Relaxed surfaces of SnHf2B3Na (P-6m2)

Miller indices refer to the conventional cell with roughly a = 3.2 Å, c = 47.2 Å. A slab's termination, or an adsorbate's site, needn't be the most stable one. Unless it was free, the lattice is the bulk crystal's, which may come from another functional.

A (10-14) slab (48 B, 32 Hf, 16 Na and 16 Sn atoms), relaxed in r2SCAN with the first 69 atoms held:
112
Lattice="3.1947 0 0 0 48.5574 0 0 0 30.2984" pbc="T T F"
B 0 7.777 11.838
Sn 1.597 12.009 11.882
B 0 0.615 12.056
B 1.597 37.221 12.1
B 0 33.635 12.208
Hf 1.597 5.883 12.342
Hf 0 42.415 12.369
Hf 1.597 31.82 12.73
B 0 3.98 12.844
B 1.597 40.586 12.888
B 1.597 0.402 12.953
B 0 37.007 12.997
Hf 1.597 9.171 13.112
Sn 0 29.192 13.062
Na 1.597 17.688 13.211
Na 0 14.382 13.384
Na 1.597 26.398 13.355
Hf 1.597 35.107 13.5
Hf 0 47.133 13.473
B 0 7.341 13.63
B 1.597 3.774 13.743
B 0 40.378 13.786
Sn 1.597 44.564 13.819
B 0 33.23 14.007
Hf 0 1.873 14.245
Hf 1.597 38.487 14.291
Na 1.597 22.882 14.427
B 1.597 7.146 14.532
Sn 0 11.378 14.575
Sn 0 20.075 14.717
B 0 36.59 14.794
B 1.597 48.542 14.75
B 1.597 33.004 14.902
Hf 0 5.253 15.036
Hf 1.597 41.784 15.063
Hf 0 31.189 15.424
B 1.597 3.35 15.538
B 0 39.955 15.582
B 0 48.329 15.647
B 1.597 36.376 15.691
Hf 0 8.541 15.806
Sn 1.597 28.562 15.756
Na 0 17.058 15.905
Na 0 25.768 16.049
Na 1.597 13.752 16.078
Hf 0 34.477 16.194
Hf 1.597 46.503 16.167
B 1.597 6.71 16.324
B 0 3.143 16.436
B 1.597 39.748 16.48
Sn 0 43.933 16.513
B 1.597 32.599 16.701
Hf 1.597 1.242 16.939
Hf 0 37.857 16.985
Na 0 22.251 17.121
B 0 6.515 17.226
Sn 1.597 10.748 17.269
Sn 1.597 19.445 17.411
B 0 47.912 17.444
B 1.597 35.96 17.488
B 0 32.374 17.596
Hf 1.597 4.622 17.73
Hf 0 41.154 17.756
Hf 1.597 30.559 18.118
B 0 2.719 18.232
B 1.597 47.699 18.341
Sn 0 27.931 18.45
B 0 35.746 18.385
Hf 1.597 7.91 18.499
B 1.597 41.64 7.892
B 0 41.543 8.379
B 0 8.475 8.626
Hf 0 3.047 9.015
Hf 1.597 39.585 8.993
B 1.597 8.374 9.122
B 1.597 1.359 9.499
B 0 37.868 9.56
Hf 0 6.454 9.731
Hf 1.597 42.988 9.724
B 0 1.024 10.225
B 1.597 4.565 10.186
B 0 41.155 10.209
B 1.597 37.564 10.289
Hf 0 9.797 10.471
Sn 0 45.304 10.755
Hf 1.597 47.832 10.8
Hf 0 35.702 10.875
B 1.597 7.974 10.951
B 0 4.36 11.069
B 1.597 40.961 11.105
B 1.597 33.944 11.432
Hf 1.597 2.51 11.624
Hf 0 39.103 11.663
B 1.597 2.581 18.779
Hf 1.597 33.924 18.838
Hf 0 45.991 18.841
Na 1.597 16.626 19.169
Na 1.597 25.179 19.247
Na 0 12.84 19.261
Sn 1.597 43.312 19.313
B 0 32.051 19.417
B 1.597 31.693 20.176
Na 1.597 21.227 20.253
Sn 0 9.595 20.381
Hf 0 30.132 20.837
Sn 0 18.526 21.323
Sn 1.597 27.62 21.543
Na 1.597 11.628 22.225
Na 0 15.395 22.503
Na 0 24.911 22.513
Na 0 20.899 23.647
Sn 1.597 17.992 23.941

A (10-14) slab (48 B, 32 Hf, 16 Na and 16 Sn atoms), relaxed in r2SCAN with the first 69 atoms held:
112
Lattice="3.1947 0 0 0 48.5574 0 0 0 30.2984" pbc="T T F"
B 0 7.777 11.838
Sn 1.597 12.009 11.882
B 0 0.615 12.056
B 1.597 37.221 12.1
B 0 33.635 12.208
Hf 1.597 5.883 12.342
Hf 0 42.415 12.369
Hf 1.597 31.82 12.73
B 0 3.98 12.844
B 1.597 40.586 12.888
B 1.597 0.402 12.953
B 0 37.007 12.997
Hf 1.597 9.171 13.112
Sn 0 29.192 13.062
Na 1.597 17.688 13.211
Na 0 14.382 13.384
Na 1.597 26.398 13.355
Hf 1.597 35.107 13.5
Hf 0 47.133 13.473
B 0 7.341 13.63
B 1.597 3.774 13.743
B 0 40.378 13.786
Sn 1.597 44.564 13.819
B 0 33.23 14.007
Hf 0 1.873 14.245
Hf 1.597 38.487 14.291
Na 1.597 22.882 14.427
B 1.597 7.146 14.532
Sn 0 11.378 14.575
Sn 0 20.075 14.717
B 0 36.59 14.794
B 1.597 48.542 14.75
B 1.597 33.004 14.902
Hf 0 5.253 15.036
Hf 1.597 41.784 15.063
Hf 0 31.189 15.424
B 1.597 3.35 15.538
B 0 39.955 15.582
B 0 48.329 15.647
B 1.597 36.376 15.691
Hf 0 8.541 15.806
Sn 1.597 28.562 15.756
Na 0 17.058 15.905
Na 0 25.768 16.049
Na 1.597 13.752 16.078
Hf 0 34.477 16.194
Hf 1.597 46.503 16.167
B 1.597 6.71 16.324
B 0 3.143 16.436
B 1.597 39.748 16.48
Sn 0 43.933 16.513
B 1.597 32.599 16.701
Hf 1.597 1.242 16.939
Hf 0 37.857 16.985
Na 0 22.251 17.121
B 0 6.515 17.226
Sn 1.597 10.748 17.269
Sn 1.597 19.445 17.411
B 0 47.912 17.444
B 1.597 35.96 17.488
B 0 32.374 17.596
Hf 1.597 4.622 17.73
Hf 0 41.154 17.756
Hf 1.597 30.559 18.118
B 0 2.719 18.232
B 1.597 47.699 18.341
Sn 0 27.931 18.45
B 0 35.746 18.385
Hf 1.597 7.91 18.499
B 1.597 41.612 7.872
B 0 41.521 8.366
B 0 8.483 8.625
Hf 1.597 39.571 8.99
B 1.597 8.373 9.105
B 0 37.858 9.561
B 1.597 1.129 9.733
Hf 0 6.41 9.708
Hf 1.597 42.961 9.7
B 0 0.998 10.222
B 0 41.143 10.206
B 1.597 4.672 10.262
B 1.597 37.558 10.29
Hf 0 9.799 10.469
Sn 0 45.222 10.785
Hf 1.597 47.703 10.836
B 1.597 7.958 10.946
Hf 0 35.699 10.875
B 0 4.404 11.03
B 1.597 40.956 11.102
B 1.597 33.943 11.433
Hf 1.597 2.548 11.551
Hf 0 39.1 11.663
Hf 1.597 33.924 18.838
Hf 0 45.873 18.804
B 1.597 2.44 19.017
Na 0 12.854 19.248
Na 1.597 16.633 19.176
Na 1.597 25.178 19.245
Sn 1.597 43.277 19.338
B 0 32.052 19.416
Hf 0 0.7 19.496
B 1.597 31.694 20.175
Na 1.597 21.23 20.254
Sn 0 9.626 20.351
Hf 0 30.133 20.837
Sn 0 18.534 21.328
Sn 1.597 27.621 21.54
Na 1.597 11.657 22.201
Na 0 15.407 22.517
Na 0 24.909 22.508
Na 0 20.91 23.649
Sn 1.597 18.006 23.945

A (10-15) slab (48 B, 32 Hf, 16 Na and 16 Sn atoms), relaxed in r2SCAN with the first 42 atoms held:
112
Lattice="3.1947 0 0 1.5973 49.2617 0 0 0 25.5329" pbc="T T F"
Na 3.195 26.228 10.817
B 3.195 6.94 10.939
B 1.597 36.84 11.039
B 3.195 40.42 11.126
Sn 1.597 11.164 11.214
Hf 1.597 5.022 11.339
Hf 3.195 34.916 11.437
B 3.195 48.778 11.649
B 3.195 3.095 11.736
Na 3.195 22.658 11.694
Sn 1.597 19.84 11.831
B 1.597 33.013 11.841
B 1.597 40.164 12.012
Hf 1.597 46.926 12.068
Hf 1.597 8.263 12.287
Sn 3.195 44.341 12.273
Hf 3.195 38.248 12.412
B 1.597 2.839 12.622
B 3.195 6.407 12.705
B 3.195 32.739 12.722
Na 3.195 13.452 12.844
B 1.597 36.326 12.811
Na 1.597 16.762 12.852
Hf 3.195 0.914 13.019
Hf 1.597 30.899 13.144
Sn 3.195 28.257 13.332
Hf 3.195 41.498 13.363
B 3.195 48.262 13.42
Na 1.597 25.451 13.472
B 1.597 6.163 13.594
B 3.195 36.064 13.695
B 1.597 39.643 13.781
Sn 3.195 10.387 13.869
Hf 3.195 4.246 13.994
Hf 1.597 34.139 14.093
Na 1.597 21.882 14.35
B 1.597 48.001 14.305
B 1.597 2.318 14.391
Sn 3.195 19.063 14.486
B 3.195 32.237 14.497
B 3.195 39.387 14.667
Hf 3.195 46.149 14.724
Na 3.195 14.898 7.005
Na 1.597 18.677 6.97
Na 1.597 27.228 7.608
Sn 3.195 29.981 7.614
Hf 3.195 2.385 7.875
B 1.597 37.729 7.864
Hf 1.597 32.471 7.952
Hf 3.195 42.879 8.091
B 1.597 0.659 8.262
B 1.597 7.538 8.412
Na 1.597 23.52 8.392
B 3.195 37.581 8.352
Sn 3.195 11.801 8.45
B 1.597 41.288 8.614
Hf 3.195 5.815 8.714
Hf 1.597 35.628 8.87
B 3.195 0.286 8.972
Sn 3.195 20.734 8.957
B 1.597 3.844 9.118
B 3.195 33.779 9.245
Sn 1.597 45.187 9.173
Hf 3.195 8.932 9.444
B 3.195 40.959 9.395
Hf 3.195 47.758 9.447
Hf 1.597 39.049 9.769
Na 3.195 17.646 9.889
B 3.195 3.592 9.986
Na 1.597 14.259 9.973
B 1.597 7.153 10.106
B 1.597 33.511 10.104
B 3.195 37.094 10.161
Hf 1.597 1.7 10.443
Sn 1.597 29.073 10.37
Hf 3.195 31.675 10.477
Hf 1.597 42.319 10.761
B 1.597 49.044 10.79
Hf 3.195 7.51 14.911
Hf 1.597 37.471 14.989
Sn 1.597 43.553 15.031
B 3.195 2.09 15.288
B 1.597 5.669 15.301
B 1.597 31.976 15.37
B 3.195 35.6 15.444
Hf 1.597 0.097 15.645
Hf 3.195 30.116 15.836
Na 1.597 12.427 15.982
B 3.195 5.435 16.145
Na 3.195 15.928 16.053
Sn 1.597 27.532 16.092
Hf 1.597 40.679 16.09
B 1.597 47.471 16.092
B 1.597 35.348 16.309
B 3.195 38.856 16.46
Hf 1.597 3.594 16.694
Na 3.195 24.785 16.675
Hf 3.195 33.45 16.667
Sn 1.597 9.455 16.775
B 3.195 47.109 16.862
B 3.195 1.545 17.101
Sn 1.597 18.495 17.201
B 1.597 31.53 17.201
B 1.597 38.487 17.186
Hf 1.597 45.478 17.389
B 1.597 1.385 17.557
Hf 1.597 6.59 17.597
Na 3.195 21.233 17.57
Hf 3.195 36.783 17.568
B 3.195 31.41 17.706
Sn 3.195 42.831 17.748
B 3.195 5.004 17.81

A (10-11) slab (48 B, 32 Hf, 16 Na and 16 Sn atoms), relaxed in r2SCAN with the first 55 atoms held:
112
Lattice="3.1947 0 0 1.5973 47.3604 0 0 0 28.9296" pbc="T T F"
Hf 3.195 37.611 11.8
B 3.195 7.102 11.862
Na 1.597 25.885 12.037
Hf 3.195 41.076 12.003
B 3.195 10.559 12.064
Hf 3.195 44.457 12.2
Sn 1.597 31.708 12.378
Hf 1.597 1.934 12.483
Na 3.195 17.332 12.461
B 1.597 35.847 12.62
Hf 1.597 5.314 12.681
Sn 3.195 23.168 12.802
B 1.597 39.293 12.822
Hf 1.597 8.78 12.884
B 1.597 42.743 13.024
Hf 1.597 12.151 13.081
Na 3.195 29.005 13.144
Sn 1.597 46.822 13.263
B 3.195 3.54 13.501
B 3.195 35.778 13.54
B 3.195 6.99 13.703
B 3.195 39.235 13.742
B 3.195 10.436 13.905
B 3.195 42.692 13.945
Sn 3.195 14.575 14.147
B 1.597 3.483 14.422
Hf 1.597 34.079 14.364
Na 3.195 20.398 14.488
B 1.597 6.94 14.624
Hf 1.597 37.449 14.562
B 1.597 10.397 14.826
Na 3.195 25.723 14.799
Hf 1.597 40.915 14.765
Hf 1.597 44.295 14.962
Sn 3.195 31.546 15.14
Hf 3.195 1.772 15.245
Na 1.597 17.17 15.223
Hf 3.195 5.153 15.443
B 3.195 35.686 15.382
Hf 3.195 8.618 15.646
Sn 1.597 23.007 15.564
B 3.195 39.131 15.584
Hf 3.195 11.989 15.843
B 3.195 42.581 15.786
Na 1.597 28.843 15.906
Sn 3.195 46.66 16.025
B 1.597 3.378 16.263
B 1.597 35.616 16.302
B 1.597 6.828 16.465
B 1.597 39.074 16.504
B 1.597 10.274 16.667
B 1.597 42.53 16.707
Sn 1.597 14.414 16.909
Hf 3.195 33.917 17.126
B 3.195 3.322 17.184
B 1.597 42.947 7.887
B 3.195 3.891 8.371
B 3.195 42.943 8.403
B 3.195 10.703 8.769
B 1.597 3.847 8.885
Hf 1.597 37.687 9.184
B 1.597 10.691 9.277
Hf 1.597 41.169 9.329
Hf 1.597 44.577 9.463
Hf 3.195 2.104 9.759
B 3.195 36.081 9.942
Hf 3.195 5.484 10.012
B 3.195 39.4 10.087
Sn 3.195 46.99 10.144
Hf 3.195 8.927 10.213
B 3.195 42.882 10.27
Hf 3.195 12.322 10.36
B 1.597 35.876 10.714
B 1.597 3.705 10.753
B 1.597 7.153 10.975
B 1.597 39.345 10.996
Sn 1.597 14.786 11.116
B 1.597 10.61 11.157
B 1.597 42.832 11.185
Na 1.597 20.715 11.46
B 3.195 3.653 11.667
Hf 3.195 34.276 11.655
Hf 3.195 37.285 17.318
B 3.195 6.781 17.372
Hf 3.195 40.782 17.43
B 3.195 10.24 17.556
Hf 3.195 44.186 17.644
Na 1.597 20.588 17.815
Hf 1.597 1.568 17.924
Hf 1.597 5.004 18.118
Na 1.597 25.178 18.06
B 1.597 35.543 18.117
Hf 1.597 8.454 18.328
Sn 1.597 31.467 18.317
B 1.597 39.022 18.384
Hf 1.597 11.808 18.547
Na 3.195 16.807 18.53
B 3.195 38.983 18.893
Sn 1.597 46.49 18.917
B 3.195 35.409 18.953
B 3.195 6.669 19.246
Na 3.195 28.757 19.209
Sn 3.195 22.797 19.672
B 1.597 6.631 19.755
Hf 1.597 34.082 19.957
Sn 3.195 13.749 20.167
Sn 3.195 31.835 21.223
Na 3.195 19.86 21.291
Na 1.597 16.063 21.636
Na 3.195 25.547 21.613
Sn 1.597 22.654 22.308
Na 1.597 29.302 22.318

A (10-12) slab (48 B, 32 Hf, 16 Na and 16 Sn atoms), relaxed in r2SCAN with the first 66 atoms held:
112
Lattice="3.1947 0 0 0 47.6022 0 0 0 30.1305" pbc="T T F"
Hf 0 40.546 11.88
B 0 9.847 12.001
B 1.597 2.876 12.113
B 1.597 35.29 12.193
Na 0 28.429 12.318
Hf 0 43.909 12.273
B 1.597 6.315 12.516
Sn 0 13.965 12.483
B 1.597 38.718 12.594
Hf 0 1.12 12.836
B 1.597 9.755 12.918
B 1.597 42.151 12.996
B 0 35.167 13.107
Hf 0 4.483 13.23
Na 0 19.759 13.161
B 0 38.607 13.51
Sn 1.597 46.209 13.471
Hf 0 7.931 13.634
Na 1.597 16.493 13.707
Na 0 25.056 13.781
Hf 1.597 33.423 13.831
B 1.597 2.664 13.946
B 0 42.046 13.912
Hf 0 11.285 14.026
Hf 1.597 36.777 14.224
B 1.597 6.097 14.347
Sn 1.597 22.3 14.387
Sn 0 30.85 14.459
Hf 1.597 40.225 14.627
B 1.597 9.525 14.749
B 0 2.554 14.861
B 0 34.968 14.941
Hf 1.597 43.588 15.021
Na 1.597 28.107 15.066
Sn 1.597 13.644 15.231
B 0 5.993 15.264
B 0 38.396 15.342
Hf 1.597 0.799 15.584
B 0 9.433 15.666
B 0 41.829 15.744
Na 1.597 19.437 15.909
B 1.597 34.846 15.855
Hf 1.597 4.162 15.978
Sn 0 45.887 16.219
B 1.597 38.286 16.258
Hf 1.597 7.61 16.381
Na 0 16.172 16.455
Na 1.597 24.735 16.529
Hf 0 33.101 16.579
B 0 2.343 16.694
B 1.597 41.725 16.66
Hf 1.597 10.963 16.774
Hf 0 36.455 16.972
B 0 5.775 17.095
Sn 0 21.979 17.135
Sn 1.597 30.528 17.207
Hf 0 39.903 17.375
B 0 9.203 17.497
B 1.597 2.233 17.609
B 1.597 34.647 17.689
Na 0 27.786 17.814
Hf 0 43.266 17.769
B 1.597 5.672 18.012
Sn 0 13.322 17.979
B 1.597 38.075 18.09
Hf 0 0.477 18.332
B 1.597 42.646 7.882
B 0 42.614 8.395
B 1.597 3.312 8.842
Hf 1.597 37.342 8.899
Hf 1.597 40.79 9.222
B 0 3.237 9.352
B 1.597 10.113 9.638
B 0 35.715 9.569
Hf 1.597 44.184 9.551
B 0 38.979 9.893
Hf 1.597 1.446 10.124
B 0 10.06 10.14
B 1.597 35.463 10.324
B 0 42.446 10.255
Sn 0 46.556 10.37
Hf 1.597 4.805 10.574
B 1.597 38.879 10.791
Hf 1.597 8.238 10.97
Hf 0 33.785 11.122
B 0 2.988 11.208
B 1.597 42.345 11.166
Hf 1.597 11.617 11.333
Sn 1.597 31.178 11.455
B 0 6.42 11.633
Hf 0 37.112 11.551
B 1.597 9.117 18.382
B 0 34.433 18.514
Hf 0 3.859 18.643
B 0 38.006 18.647
Hf 0 7.293 19.051
Sn 1.597 45.549 19.109
Na 0 19.345 19.178
Hf 1.597 32.932 19.318
Hf 0 10.618 19.463
Na 1.597 15.63 19.716
Na 0 24.025 19.755
B 1.597 5.457 19.867
Sn 0 30.467 20.184
B 0 5.39 20.373
Sn 1.597 21.449 21.111
Sn 1.597 12.502 21.152
Na 1.597 27.785 21.214
Na 1.597 18.476 22.635
Na 0 14.715 22.775
Na 1.597 24.065 23.13
Sn 0 21.219 23.771

A (10-10) slab (48 B, 32 Hf, 16 Na and 16 Sn atoms), relaxed in r2SCAN with the first 56 atoms held:
112
Lattice="3.1947 0 0 0 47.2795 0 0 0 26.9889" pbc="T T F"
B 1.597 4.083 11.189
B 1.597 7.545 11.189
B 1.597 11.009 11.189
Na 1.597 17.793 11.189
Sn 1.597 23.64 11.189
Na 1.597 29.486 11.189
B 1.597 36.271 11.189
B 1.597 39.734 11.189
B 1.597 43.197 11.189
Hf 0 2.423 12.111
Hf 0 5.809 12.111
Hf 0 9.28 12.111
Hf 0 12.657 12.111
Hf 0 34.623 12.111
Hf 0 37.999 12.111
Hf 0 41.47 12.111
Hf 0 44.857 12.111
Sn 1.597 0 13.033
B 1.597 4.086 13.033
B 1.597 7.542 13.033
B 1.597 10.993 13.033
Sn 1.597 15.14 13.033
Na 1.597 20.973 13.033
Na 1.597 26.307 13.033
Sn 1.597 32.14 13.033
B 1.597 36.286 13.033
B 1.597 39.738 13.033
B 1.597 43.194 13.033
B 0 4.083 13.956
B 0 7.545 13.956
B 0 11.009 13.956
Na 0 17.793 13.956
Sn 0 23.64 13.956
Na 0 29.486 13.956
B 0 36.271 13.956
B 0 39.734 13.956
B 0 43.197 13.956
Hf 1.597 2.423 14.878
Hf 1.597 5.809 14.878
Hf 1.597 9.28 14.878
Hf 1.597 12.657 14.878
Hf 1.597 34.623 14.878
Hf 1.597 37.999 14.878
Hf 1.597 41.47 14.878
Hf 1.597 44.857 14.878
Sn 0 0 15.8
B 0 4.086 15.8
B 0 7.542 15.8
B 0 10.993 15.8
Sn 0 15.14 15.8
Na 0 20.973 15.8
Na 0 26.307 15.8
Sn 0 32.14 15.8
B 0 36.286 15.8
B 0 39.738 15.8
B 0 43.194 15.8
B 1.597 4.142 7.888
B 1.597 10.96 7.891
B 1.597 36.319 7.891
B 1.597 43.137 7.888
B 0 4.125 8.403
B 0 10.979 8.399
B 0 36.301 8.399
B 0 43.155 8.403
Hf 1.597 2.437 9.375
Hf 1.597 5.823 9.436
Hf 1.597 9.272 9.437
Hf 1.597 12.67 9.384
Hf 1.597 34.609 9.384
Hf 1.597 38.008 9.437
Hf 1.597 41.457 9.436
Hf 1.597 44.843 9.375
Sn 0 0 9.923
Sn 0 15.174 9.99
Na 0 21.139 9.959
Na 0 26.14 9.959
Sn 0 32.105 9.99
B 0 4.089 10.277
B 0 7.546 10.3
B 0 11.008 10.28
B 0 36.272 10.28
B 0 39.734 10.3
B 0 43.19 10.277
B 1.597 4.068 16.707
B 1.597 7.545 16.709
B 1.597 11.011 16.69
B 1.597 36.269 16.69
B 1.597 39.735 16.709
B 1.597 43.211 16.707
Na 1.597 17.586 17.257
Na 1.597 29.694 17.257
Sn 1.597 23.64 17.39
Hf 0 2.373 17.564
Hf 0 5.812 17.556
Hf 0 9.271 17.564
Hf 0 12.634 17.588
Hf 0 34.646 17.588
Hf 0 38.009 17.564
Hf 0 41.468 17.556
Hf 0 44.907 17.564
B 1.597 7.54 18.584
B 1.597 39.739 18.584
Sn 1.597 0 18.698
B 0 7.532 19.093
Sn 1.597 14.651 19.11
Sn 1.597 32.629 19.11
B 0 39.748 19.093
Na 1.597 20.821 19.398
Na 1.597 26.458 19.398
Sn 0 23.64 20.152
Na 0 17.069 20.381
Na 0 30.211 20.381
